Relaxed crystal structures

Au2In (I4/mmm), relaxed in r2SCAN:
{"group": "I4/mmm", "cell": {"a": 3.716, "c": 8.435}, "sites": [["Au", "4e", 0, 0, 0.3334], ["In", "2a", 0, 0, 0]]}

TmAu2 (I4/mmm), relaxed in r2SCAN:
{"group": "I4/mmm", "cell": {"a": 3.67, "c": 8.91}, "sites": [["Au", "4e", 0, 0, 0.3356], ["Tm", "2a", 0, 0, 0]]}
